Relaxed structures: bilayer AlO(OH)

The layers stand free in vacuum.

One layer alone (2 Al, 2 H and 4 O atoms), relaxed in r2SCAN+rVV10:
8
Lattice="2.8663 0 0 0 3.6661 0 0 0 25.92" pbc="T T F"
H 1.433 0.668 13.322
O 1.433 3.561 13.894
Al 0 3.558 15.123
O 0 1.731 15.463
O 1.433 3.564 16.452
Al 1.433 1.725 16.793
O 0 1.727 18.022
H 0 2.501 18.593
